Relaxed structures from a DFT study of the aqueous cleavage of the Si-H bond of Si(GeH3)(SiH3)(OH)-H (a cluster model of SiGe) by HF; 3 further explicit waters

They can include metastable forms and fragments. Learned potentials proposed many of the starting structures.

The reactants' complex (1 F, 1 Ge, 15 H, 4 O and 2 Si atoms, singlet), relaxed in B3LYP-D4 in a continuum of water:
23
pbc="F F F"
O 0.578 1.248 0.722
Si 1.75 0.116 0.361
Si 2.626 0.661 -1.747
Ge 0.853 -2.108 0.356
H 2.836 0.168 1.382
F -3.011 -0.746 1.207
O -1.166 1.871 -1.293
O -2.412 -0.474 -1.102
O -1.15 0.635 2.649
H -0.046 1.036 1.477
H 3.751 -0.26 -2.058
H 1.584 0.508 -2.795
H 3.133 2.06 -1.784
H 1.998 -3.144 0.326
H -0.032 -2.36 -0.885
H -0.004 -2.378 1.611
H -2.748 -0.639 0.212
H -0.526 1.765 -0.547
H -1.73 2.62 -1.045
H -1.734 -1.131 -1.335
H -1.967 0.418 -1.211
H -1.834 0.095 2.195
H -0.751 0.038 3.302

The products' complex (1 F, 1 Ge, 15 H, 4 O and 2 Si atoms, singlet), relaxed in B3LYP-D4 in a continuum of water:
23
pbc="F F F"
O 0.494 -0.745 -1.461
Si -0.847 0.184 -1.247
Si -0.217 2.414 -1.657
Ge -1.919 -0.336 0.837
H -1.405 3.064 1.519
F -1.926 -0.218 -2.419
O 2.689 0.092 0.117
O 0.59 -3.036 -0.159
O 1.632 -1.672 1.974
H 0.505 -1.66 -1.039
H 0.519 2.489 -2.947
H -1.418 3.284 -1.732
H 0.668 2.893 -0.566
H -3.261 0.41 0.968
H -2.188 -1.853 0.921
H -1.013 0.069 2.016
H -0.306 -3.347 0.045
H 3.552 -0.171 -0.237
H 2.04 -0.155 -0.576
H 2.069 -1.004 1.392
H 0.924 -2.642 0.688
H 0.899 -1.191 2.389
H -2.081 3.13 1.176

An intermediate (1 F, 1 Ge, 15 H, 4 O and 2 Si atoms, singlet), relaxed in B3LYP-D4 in a continuum of water:
23
pbc="F F F"
O 1.225 -1.068 -0.483
Si 1 -0.605 1.162
Si -0.828 0.767 1.706
Ge -0.41 -2.684 1.671
H 1.975 -1.047 2.198
F 2.05 0.791 0.8
O 0.689 0.635 -2.335
O 1.642 2.643 -1.073
O -1.886 0.793 -2.439
H 0.836 -1.922 -0.723
H -1.432 0.328 2.996
H -1.881 0.593 0.663
H -0.566 2.233 1.813
H -0.518 -2.947 3.211
H 0.141 -4.052 1.135
H -1.909 -2.74 1.217
H 1.824 2.095 -0.274
H 0.916 -0.08 -1.635
H -0.331 0.686 -2.39
H 0.98 3.296 -0.796
H 1.024 1.517 -1.923
H -2.291 0.078 -2.956
H -2.248 0.691 -1.543
